Relaxed structures: P6/mmm YSi2(10-10) on P21/c La2SiO5(010)

11 cells of YSi2(10-10) on 3 of La2SiO5(010), with [1-21-6] along [100]; the film is strained by +4.7% and −0.7% in the plane and −2.0% along its normal. The learned potential PET-MAD placed the film on the substrate, for up to three pairs of terminations. DFT then relaxed up to 6 Å on each side of the interface, with the rest of the substrate held and the rest of the film rigid, and the same atoms of each slab alone.

The interface (60 La, 150 O, 118 Si and 44 Y atoms), relaxed in r2SCAN+rVV10:
372
Lattice="-2.962 8.7938 0 -18.073 -8.7938 0 0 0 46.08" pbc="T T F"
O -18.354 -5.055 6.625
O -11.342 -5.055 6.625
O -7.292 3.738 6.625
O -18.255 -7.716 7.412
O -17.047 -0.986 7.421
O -10.035 -0.985 7.421
O -3.023 -0.986 7.421
O -14.206 1.078 7.412
O -7.194 1.078 7.412
La -19.175 -0.16 7.469
La -12.163 -0.16 7.469
La -5.152 -0.16 7.469
La -17.155 -3.314 7.672
La -10.143 -3.314 7.672
La -6.093 5.48 7.672
Si -18.453 -6.148 7.779
Si -14.403 2.646 7.779
Si -7.391 2.646 7.779
O -19.32 -2.496 7.857
O -12.309 -2.496 7.857
O -5.297 -2.496 7.857
O -14.807 -3.371 8.209
O -7.795 -3.371 8.209
O -3.746 5.423 8.209
O -12.781 -6.171 8.778
O -17.267 -5.662 8.837
O -8.732 2.623 8.778
O -1.72 2.622 8.778
O -13.217 3.132 8.837
O -6.206 3.132 8.837
Si -13.518 -2.683 8.927
Si -6.507 -2.683 8.927
Si -2.457 6.111 8.927
La -15.876 0.142 9.104
La -8.865 0.142 9.104
La -1.853 0.142 9.104
O -18.239 0.94 9.226
O -11.228 0.94 9.226
O -4.216 0.94 9.226
O -13.724 -1.091 9.339
O -6.712 -1.091 9.339
O -2.663 7.703 9.339
La -14.976 -5.401 9.618
La -10.927 3.392 9.618
La -3.915 3.392 9.618
O -13.166 -3.58 10.227
O -9.116 5.214 10.227
O -2.104 5.214 10.227
O -16.744 -3.54 10.263
O -9.732 -3.54 10.263
O -5.683 5.254 10.263
La -18.548 -5.396 10.984
La -11.536 -5.396 10.984
La -7.487 3.397 10.984
O -17.125 -1.027 11.121
O -10.114 -1.027 11.121
O -3.102 -1.027 11.121
O -14.689 0.999 11.146
O -7.677 0.999 11.146
O -0.666 0.999 11.146
La -19.46 0.075 11.169
La -12.448 0.075 11.169
La -5.437 0.075 11.169
Si -16.951 -2.59 11.543
Si -9.94 -2.59 11.543
Si -5.89 6.204 11.543
O -16.356 -6.223 11.597
O -12.306 2.571 11.597
O -5.294 2.571 11.597
O -13.881 -5.602 11.861
O -9.831 3.191 11.861
O -2.82 3.191 11.861
O -18.204 -3.204 12.401
O -11.192 -3.204 12.401
O -7.142 5.59 12.401
Si -15.158 -6.167 12.705
O -15.725 -2.575 12.651
O -8.713 -2.575 12.651
Si -11.109 2.626 12.705
Si -4.097 2.627 12.705
O -4.664 6.218 12.651
O -20.375 -0.994 13.069
O -13.364 -0.994 13.069
O -6.352 -0.994 13.069
La -15.629 -0.101 13.055
La -8.617 -0.101 13.055
La -1.605 -0.101 13.055
O -17.924 1.05 13.114
O -10.912 1.05 13.114
O -3.9 1.05 13.114
La -13.528 -3.422 13.275
La -9.478 5.372 13.275
La -2.466 5.372 13.275
O -18.902 -5.212 14.015
O -15.397 -5.212 13.976
O -11.891 -5.212 14.015
O -11.347 3.582 13.976
O -7.841 3.582 14.015
O -4.335 3.582 13.976
La -17.033 -3.422 14.716
La -10.022 -3.422 14.716
La -5.972 5.372 14.716
O -16.87 -0.994 14.923
O -9.858 -0.994 14.923
O -2.846 -0.994 14.923
La -19.135 -0.101 14.936
La -12.123 -0.101 14.936
La -5.111 -0.101 14.936
O -14.418 1.05 14.877
O -7.406 1.05 14.877
O -0.394 1.05 14.877
Si -18.664 -6.167 15.286
O -19.231 -2.575 15.34
O -12.219 -2.575 15.34
Si -14.614 2.627 15.286
Si -7.603 2.627 15.286
O -8.17 6.218 15.34
O -14.698 -3.204 15.59
O -7.686 -3.204 15.59
O -3.636 5.59 15.59
O -17.399 -5.59 16.152
O -13.349 3.204 16.152
O -6.337 3.204 16.152
O -12.866 -6.218 16.402
O -8.816 2.575 16.402
O -1.804 2.575 16.402
Si -13.432 -2.627 16.456
Si -6.421 -2.627 16.456
Si -2.371 6.167 16.456
La -15.924 0.101 16.806
La -8.912 0.101 16.806
La -1.901 0.101 16.806
O -18.189 0.994 16.819
O -11.177 0.994 16.819
O -4.165 0.994 16.819
O -20.641 -1.05 16.864
O -13.629 -1.05 16.864
O -6.617 -1.05 16.864
La -15.063 -5.372 17.026
La -11.013 3.422 17.026
La -4.002 3.422 17.026
O -13.194 -3.582 17.727
O -9.144 5.212 17.727
O -2.132 5.212 17.727
O -16.7 -3.582 17.766
O -9.688 -3.582 17.766
O -5.638 5.212 17.766
La -18.569 -5.372 18.467
La -11.557 -5.372 18.467
La -7.507 3.422 18.467
O -17.135 -1.05 18.628
O -10.123 -1.05 18.628
O -3.111 -1.05 18.628
La -19.43 0.101 18.687
La -12.418 0.101 18.687
La -5.406 0.101 18.687
O -14.683 0.994 18.673
O -7.671 0.994 18.673
O -0.659 0.994 18.673
Si -16.938 -2.627 19.037
Si -9.926 -2.627 19.037
Si -5.877 6.167 19.037
O -16.371 -6.218 19.091
O -12.322 2.575 19.091
O -5.31 2.575 19.091
O -13.893 -5.59 19.341
O -9.843 3.204 19.341
O -2.831 3.204 19.341
O -18.218 -3.174 19.891
O -11.211 -3.188 19.89
O -7.156 5.599 19.872
O -15.725 -2.582 20.15
Si -15.155 -6.175 20.208
O -8.734 -2.582 20.16
Si -11.103 2.604 20.204
Si -4.095 2.622 20.202
O -4.68 6.223 20.165
O -6.393 -0.983 20.526
O -20.392 -1.024 20.584
O -13.39 -1.026 20.589
La -15.627 -0.081 20.554
La -8.599 -0.078 20.584
La -1.61 -0.075 20.597
O -10.932 1.029 20.625
O -17.933 1.053 20.641
O -3.9 1.054 20.619
La -9.487 5.385 20.711
La -13.539 -3.443 20.794
La -2.49 5.351 20.801
O -4.307 3.61 21.449
O -15.357 -5.182 21.463
O -11.869 -5.233 21.47
O -18.865 -5.141 21.466
O -11.327 3.565 21.47
O -7.887 3.629 21.493
La -17.082 -3.441 22.143
La -10.051 -3.443 22.134
La -6.033 5.398 22.139
O -7.361 1.14 22.34
O -18.442 -7.639 22.354
O -16.835 -1.05 22.44
O -14.334 1.061 22.445
O -9.815 -1.037 22.509
O -2.796 -0.949 22.523
La -12.117 -0.158 22.52
La -19.228 -0.134 22.521
La -5.156 -0.076 22.498
O -5.278 -2.543 22.694
Si -18.658 -6.067 22.782
Si -14.583 2.672 22.809
Si -7.577 2.711 22.788
O -19.34 -2.636 23.007
O -12.309 -2.607 22.969
O -7.734 -3.321 23.146
O -3.764 5.461 23.289
O -14.763 -3.337 23.379
O -17.337 -5.458 23.546
O -6.268 3.374 23.503
O -13.307 3.357 23.567
O -12.927 -6.245 23.773
Si -6.461 -2.561 23.844
O -1.875 2.669 23.768
O -8.78 2.556 23.875
Si -2.566 6.284 24.006
Si -13.459 -2.724 24.122
O -6.815 -1.005 24.058
O -11.054 1.038 24.059
O -2.849 7.86 24.129
La -15.929 0.124 24.197
O -18.056 0.926 24.174
O -4.131 1.045 24.224
La -10.971 3.26 24.233
La -8.866 0.183 24.307
La -1.945 0.283 24.332
La -15.128 -5.642 24.389
La -4.098 3.243 24.401
O -13.725 -1.238 24.764
O -8.903 5.43 25.125
O -13.02 -3.699 25.395
O -2.39 5.701 25.559
Si -11.714 -3.95 26.513
Si -19.936 -2.005 26.781
Si -16.055 -3.099 26.866
Si -11.229 0.392 26.869
Si -6.572 3.18 26.929
Si -5.907 7.273 26.917
Si -16.566 -7.085 26.988
Y -13.642 -1.271 27.026
Si -7.24 -0.609 27.006
Si -15.503 1.153 27.038
Si -2.443 2.514 27.028
Y -8.433 5.641 27.134
Si -10.913 4.115 27.157
Y -9.562 -2.201 28.036
Y -4.83 0.846 28.018
Y -18.238 -4.711 28.129
Y -17.746 -0.654 28.065
Y -13.178 2.593 28.131
Y -4.318 4.873 28.098
Y -14.274 -5.464 28.189
Y -0.765 0.123 28.176
Y -8.979 1.807 28.16
Si -12.054 -3.559 28.814
Si -15.914 -2.937 29.125
Si -20.047 -2.413 29.081
Si -11.34 0.119 29.135
Si -16.553 -7.025 29.243
Si -6.635 3.366 29.201
Si -6.083 7.207 29.18
Si -7.249 -0.642 29.263
Si -15.398 0.906 29.278
Si -2.575 2.445 29.262
Si -10.914 4.217 29.38
Si -18.592 -6.647 30.343
Si -10.136 -4.171 30.277
Si -13.908 -3.421 30.296
Si -17.977 -2.69 30.313
Si -5.164 -1.135 30.3
Si -9.309 -0.219 30.33
Si -13.331 0.469 30.307
Si -17.463 1.327 30.33
Si -4.619 2.874 30.328
Si -8.717 3.836 30.296
Si -3.998 6.905 30.314
Y -12.18 -5.86 31.539
Y -16.256 -5.043 31.516
Y -7.563 -2.639 31.521
Y -11.613 -1.859 31.476
Y -15.65 -1.101 31.499
Y -19.726 -0.326 31.472
Y -2.815 0.493 31.518
Y -6.923 1.331 31.535
Y -11.023 2.131 31.535
Y -2.289 4.546 31.498
Y -6.343 5.326 31.506
Si -18.562 -6.672 32.627
Si -9.808 -4.274 32.627
Si -13.902 -3.474 32.627
Si -17.996 -2.675 32.627
Si -5.149 -1.076 32.627
Si -9.242 -0.276 32.627
Si -13.336 0.523 32.627
Si -17.43 1.322 32.627
Si -4.583 2.921 32.627
Si -8.677 3.721 32.627
Si -4.017 6.919 32.627
Si -16.516 -7.076 33.737
Si -11.856 -3.878 33.737
Si -15.95 -3.079 33.737
Si -20.044 -2.279 33.737
Si -3.103 -1.48 33.737
Si -7.197 -0.68 33.737
Si -11.29 0.119 33.737
Si -15.384 0.919 33.737
Si -2.537 2.517 33.737
Si -6.631 3.317 33.737
Si -10.725 4.116 33.737
Y -14.191 -5.472 34.856
Y -18.285 -4.673 34.856
Y -9.531 -2.275 34.856
Y -13.625 -1.475 34.856
Y -17.719 -0.676 34.856
Y -0.778 0.124 34.856
Y -4.872 0.923 34.856
Y -8.965 1.723 34.856
Y -13.059 2.522 34.856
Y -4.306 4.92 34.856
Y -8.399 5.72 34.856
Si -16.52 -7.075 36.051
Si -11.86 -3.877 36.051
Si -15.954 -3.078 36.051
Si -20.048 -2.278 36.051
Si -3.107 -1.479 36.051
Si -7.2 -0.679 36.051
Si -11.294 0.12 36.051
Si -15.388 0.92 36.051
Si -2.541 2.518 36.051
Si -6.634 3.318 36.051
Si -10.728 4.117 36.051
Si -18.562 -6.669 37.2
Si -9.809 -4.27 37.2
Si -13.902 -3.471 37.2
Si -17.996 -2.671 37.2
Si -5.149 -1.072 37.2
Si -9.243 -0.273 37.2
Si -13.336 0.526 37.2
Si -17.43 1.326 37.2
Si -4.583 2.925 37.2
Si -8.677 3.724 37.2
Si -4.017 6.922 37.2
Y -12.145 -5.873 38.409
Y -16.239 -5.073 38.409
Y -7.485 -2.675 38.409
Y -11.579 -1.876 38.409
Y -15.673 -1.076 38.409
Y -19.766 -0.277 38.409
Y -2.825 0.523 38.409
Y -6.919 1.322 38.409
Y -11.013 2.122 38.409
Y -2.259 4.52 38.409
Y -6.353 5.319 38.409
Si -18.573 -6.67 39.474
Si -9.82 -4.272 39.474
Si -13.914 -3.473 39.474
Si -18.008 -2.673 39.474
Si -5.16 -1.074 39.474
Si -9.254 -0.275 39.474
Si -13.348 0.525 39.474
Si -17.442 1.324 39.474
Si -4.594 2.923 39.474
Si -8.688 3.722 39.474
Si -4.028 6.92 39.474

The strained slab of P6/mmm YSi2(10-10) alone (88 Si and 44 Y atoms), relaxed in r2SCAN+rVV10:
132
Lattice="-2.962 8.7938 0 -18.073 -8.7938 0 0 0 25.6" pbc="T T F"
Si -16.549 -7.024 6.548
Si -11.89 -3.827 6.549
Si -15.983 -3.028 6.548
Si -20.077 -2.228 6.547
Si -3.136 -1.428 6.549
Si -7.23 -0.63 6.549
Si -11.323 0.17 6.549
Si -15.417 0.97 6.548
Si -2.57 2.567 6.548
Si -6.663 3.369 6.548
Si -10.758 4.167 6.548
Y -14.218 -5.426 7.638
Y -18.312 -4.627 7.637
Y -9.558 -2.229 7.637
Y -13.652 -1.429 7.637
Y -17.746 -0.63 7.637
Y -0.804 0.169 7.637
Y -4.899 0.969 7.637
Y -8.992 1.769 7.637
Y -13.086 2.568 7.637
Y -4.332 4.966 7.637
Y -8.426 5.766 7.637
Si -16.547 -7.024 8.806
Si -11.887 -3.826 8.806
Si -15.982 -3.027 8.806
Si -20.075 -2.228 8.805
Si -3.133 -1.428 8.806
Si -7.228 -0.629 8.806
Si -11.321 0.171 8.805
Si -15.415 0.97 8.806
Si -2.568 2.568 8.806
Si -6.661 3.369 8.805
Si -10.755 4.168 8.806
Si -18.594 -6.627 9.942
Si -9.841 -4.229 9.942
Si -13.935 -3.429 9.942
Si -18.029 -2.63 9.942
Si -5.181 -1.031 9.942
Si -9.275 -0.231 9.942
Si -13.368 0.568 9.942
Si -17.462 1.367 9.942
Si -4.615 2.966 9.942
Si -8.709 3.766 9.942
Si -4.049 6.963 9.942
Y -12.171 -5.826 11.133
Y -16.265 -5.027 11.133
Y -7.511 -2.629 11.133
Y -11.605 -1.829 11.133
Y -15.699 -1.03 11.133
Y -19.792 -0.23 11.133
Y -2.851 0.569 11.133
Y -6.945 1.369 11.133
Y -11.039 2.168 11.133
Y -2.285 4.566 11.133
Y -6.379 5.366 11.133
Si -18.592 -6.624 12.249
Si -9.839 -4.226 12.249
Si -13.932 -3.426 12.249
Si -18.026 -2.627 12.249
Si -5.179 -1.028 12.249
Si -9.273 -0.229 12.249
Si -13.366 0.571 12.249
Si -17.46 1.37 12.249
Si -4.613 2.969 12.249
Si -8.707 3.769 12.249
Si -4.047 6.966 12.249
Si -16.547 -7.028 13.359
Si -11.887 -3.83 13.359
Si -15.981 -3.031 13.359
Si -20.074 -2.231 13.359
Si -3.133 -1.432 13.359
Si -7.227 -0.632 13.359
Si -11.321 0.167 13.359
Si -15.415 0.966 13.359
Si -2.567 2.565 13.359
Si -6.661 3.365 13.359
Si -10.755 4.164 13.359
Y -14.221 -5.425 14.479
Y -18.315 -4.625 14.479
Y -9.562 -2.227 14.479
Y -13.655 -1.427 14.479
Y -17.749 -0.628 14.479
Y -0.808 0.171 14.479
Y -4.902 0.971 14.479
Y -8.996 1.77 14.479
Y -13.089 2.57 14.479
Y -4.336 4.968 14.479
Y -8.43 5.768 14.479
Si -16.55 -7.027 15.673
Si -11.89 -3.829 15.673
Si -15.984 -3.03 15.673
Si -20.078 -2.23 15.673
Si -3.137 -1.431 15.673
Si -7.231 -0.632 15.673
Si -11.324 0.168 15.673
Si -15.418 0.967 15.673
Si -2.571 2.566 15.673
Si -6.665 3.366 15.673
Si -10.759 4.165 15.673
Si -18.592 -6.621 16.822
Si -9.839 -4.223 16.822
Si -13.933 -3.423 16.822
Si -18.026 -2.624 16.822
Si -5.179 -1.025 16.822
Si -9.273 -0.225 16.822
Si -13.367 0.574 16.822
Si -17.461 1.374 16.822
Si -4.613 2.973 16.822
Si -8.707 3.772 16.822
Si -4.047 6.97 16.822
Y -12.175 -5.825 18.031
Y -16.269 -5.026 18.031
Y -7.515 -2.627 18.031
Y -11.609 -1.828 18.031
Y -15.703 -1.028 18.031
Y -19.797 -0.229 18.031
Y -2.856 0.571 18.031
Y -6.949 1.37 18.031
Y -11.043 2.169 18.031
Y -2.29 4.568 18.031
Y -6.383 5.367 18.031
Si -18.604 -6.623 19.097
Si -9.85 -4.224 19.097
Si -13.944 -3.425 19.097
Si -18.038 -2.625 19.097
Si -5.19 -1.026 19.097
Si -9.284 -0.227 19.097
Si -13.378 0.572 19.097
Si -17.472 1.372 19.097
Si -4.625 2.971 19.097
Si -8.718 3.77 19.097
Si -4.059 6.968 19.097
